Relaxed structures: Fr2AgAuCl6

One point defect at a time was put into Fr2AgAuCl6: Cl vacancy (next to 1 Ag); Ag interstitial. The perfect cell has 30 atoms. Its lattice was held, and the atoms relaxed.

Fr2AgAuCl6 (I4/mmm), relaxed in r2SCAN:
{"group": "I4/mmm", "cell": {"a": 7.352, "c": 11.299}, "sites": [["Ag", "2a", 0, 0, 0], ["Au", "2b", 0, 0, 0.5], ["Cl", "4e", 0, 0, 0.212], ["Cl", "8h", 0.2251, 0.2251, 0.5], ["Fr", "4d", 0, 0.5, 0.25]]}

A neutral Cl vacancy (next to 1 Ag) in Fr2AgAuCl6 (I4/mmm), 30-atom cell, spin-polarized, relaxed in r2SCAN:
29
Lattice="-7.3522 0 0 0 -7.3522 0 -3.6761 -3.6761 16.9488" pbc="T T T"
Cl -5.427 -5.427 0.211
Cl -1.925 -5.427 0.211
Au -3.676 -3.676 0.187
Cl -5.427 -1.925 0.211
Cl -1.925 -1.925 0.211
Fr -3.676 -7.352 2.823
Fr -7.352 -3.676 2.823
Cl -3.676 -3.676 3.251
Au -7.352 -7.352 5.612
Cl -5.69 -5.69 5.564
Cl -1.662 -5.69 5.564
Ag -3.676 -3.676 5.64
Cl -5.69 -1.662 5.564
Cl -1.662 -1.662 5.564
Cl -3.676 -3.676 8.021
Fr -3.676 -7.352 8.49
Fr -7.352 -3.676 8.49
Cl -7.352 -7.352 8.879
Cl -9.37 -9.37 11.237
Cl -5.335 -9.37 11.237
Cl -9.37 -5.335 11.237
Cl -5.335 -5.335 11.237
Ag -7.352 -7.352 11.302
Au -3.676 -3.676 11.252
Cl -7.352 -7.352 13.719
Fr -3.676 -7.352 14.165
Fr -7.352 -3.676 14.165
Cl -3.676 -3.676 14.28
Ag -3.676 -3.676 16.783

A neutral Cl vacancy (next to 1 Ag) in Fr2AgAuCl6 (I4/mmm), 30-atom cell, spin-polarized, relaxed in PBEsol:
29
Lattice="-7.2479 0 0 0 -7.2479 0 -3.6239 -3.6239 16.6411" pbc="T T T"
Cl -5.363 -5.363 0.217
Cl -1.885 -5.363 0.217
Au -3.624 -3.624 0.201
Cl -5.363 -1.885 0.217
Cl -1.885 -1.885 0.217
Fr -3.624 -7.248 2.777
Fr -7.248 -3.624 2.777
Cl -3.624 -3.624 3.178
Au -7.248 -7.248 5.511
Cl -5.593 -5.593 5.46
Cl -1.654 -5.593 5.46
Ag -3.624 -3.624 5.535
Cl -5.593 -1.654 5.46
Cl -1.654 -1.654 5.46
Cl -3.624 -3.624 7.884
Fr -3.624 -7.248 8.327
Fr -7.248 -3.624 8.327
Cl -7.248 -7.248 8.725
Cl -9.218 -9.218 11.023
Cl -5.278 -9.218 11.023
Cl -9.218 -5.278 11.023
Cl -5.278 -5.278 11.023
Au -3.624 -3.624 11.045
Ag -7.248 -7.248 11.108
Cl -7.248 -7.248 13.487
Fr -3.624 -7.248 13.902
Fr -7.248 -3.624 13.902
Cl -3.624 -3.624 14.011
Ag -3.624 -3.624 16.479

A neutral Ag interstitial in Fr2AgAuCl6 (I4/mmm), 30-atom cell, spin-polarized, relaxed in r2SCAN:
{"group": "Immm", "cell": {"a": 7.352, "b": 7.352, "c": 33.898}, "sites": [["Ag", "2c", 0, 0, 0.5], ["Ag", "2d", 0, 0.5, 0], ["Ag", "4i", 0, 0, 0.1671], ["Au", "2a", 0, 0, 0], ["Au", "4i", 0, 0, 0.3315], ["Cl", "4i", 0, 0, 0.0962], ["Cl", "4i", 0, 0, 0.2378], ["Cl", "4i", 0, 0, 0.4274], ["Cl", "8n", 0.2335, 0.2321, 0], ["Cl", "16o", 0.2249, 0.2288, 0.331], ["Fr", "4j", 0, 0.5, 0.0975], ["Fr", "4j", 0, 0.5, 0.2502], ["Fr", "4j", 0, 0.5, 0.4148]]}

A neutral Ag interstitial in Fr2AgAuCl6 (I4/mmm), 30-atom cell, spin-polarized, relaxed in PBEsol:
{"group": "Immm", "cell": {"a": 7.248, "b": 7.248, "c": 33.282}, "sites": [["Ag", "2c", 0, 0, 0.5], ["Ag", "2d", 0, 0.5, 0], ["Ag", "4i", 0, 0, 0.1671], ["Au", "2a", 0, 0, 0], ["Au", "4i", 0, 0, 0.3314], ["Cl", "4i", 0, 0, 0.0958], ["Cl", "4i", 0, 0, 0.2381], ["Cl", "4i", 0, 0, 0.4282], ["Cl", "8n", 0.2343, 0.2343, 0], ["Cl", "16o", 0.227, 0.232, 0.3312], ["Fr", "4j", 0, 0.5, 0.098], ["Fr", "4j", 0, 0.5, 0.2501], ["Fr", "4j", 0, 0.5, 0.4148]]}
